Relaxed surfaces of Bi2Si2O7 (C2/m)

Miller indices refer to the conventional cell with roughly a = 7.2 Å, b = 9.4 Å, c = 4.8 Å, beta = 100.2°. A slab's termination, or an adsorbate's site, needn't be the most stable one. Unless it was free, the lattice is the bulk crystal's, which may come from another functional.

A (010) slab (10 Bi, 35 O and 10 Si atoms), relaxed in r2SCAN with the first 17 atoms held:
55
Lattice="4.7141 0 0 1.2295 6.986 0 0 0 36.5974" pbc="T T F"
O 3.839 1.749 15.013
O 2.105 5.237 15.013
Bi 0.615 3.493 15.462
Bi 0 0 16.501
O 1.49 1.744 16.949
O 4.453 5.242 16.949
O 3.628 0.914 18.299
Si 2.366 1.967 18.299
O 2.972 3.493 18.299
Si 3.577 5.019 18.299
O 2.315 6.072 18.299
O 1.49 1.744 19.648
O 4.453 5.242 19.648
Bi 0 0 20.097
Bi 0.615 3.493 21.136
O 3.839 1.749 21.585
O 2.105 5.237 21.585
Bi 0 0 7.433
O 1.565 1.584 7.71
O 4.379 5.402 7.71
Si 2.377 1.965 9.036
Si 3.567 5.021 9.036
O 3.72 0.964 9.078
O 2.972 3.493 9.088
O 2.224 6.022 9.078
O 1.543 1.704 10.419
O 4.401 5.282 10.419
Bi 0 0 10.921
Bi 0.615 3.493 11.836
O 3.845 1.762 12.327
O 2.098 5.224 12.327
O 2.357 0 13.651
Si 2.956 1.532 13.668
O 1.694 2.581 13.66
O 4.249 4.405 13.66
Si 2.987 5.454 13.668
O 2.357 0 22.946
Si 2.956 1.532 22.93
O 1.694 2.581 22.938
O 4.249 4.405 22.938
Si 2.987 5.454 22.93
O 3.845 1.762 24.27
O 2.098 5.224 24.27
Bi 0.615 3.493 24.762
Bi 0 0 25.677
O 1.543 1.704 26.178
O 4.401 5.282 26.178
O 3.72 0.964 27.52
O 2.972 3.493 27.509
O 2.224 6.022 27.52
Si 2.377 1.965 27.561
Si 3.567 5.021 27.561
O 1.565 1.584 28.888
O 4.379 5.402 28.888
Bi 0 0 29.165
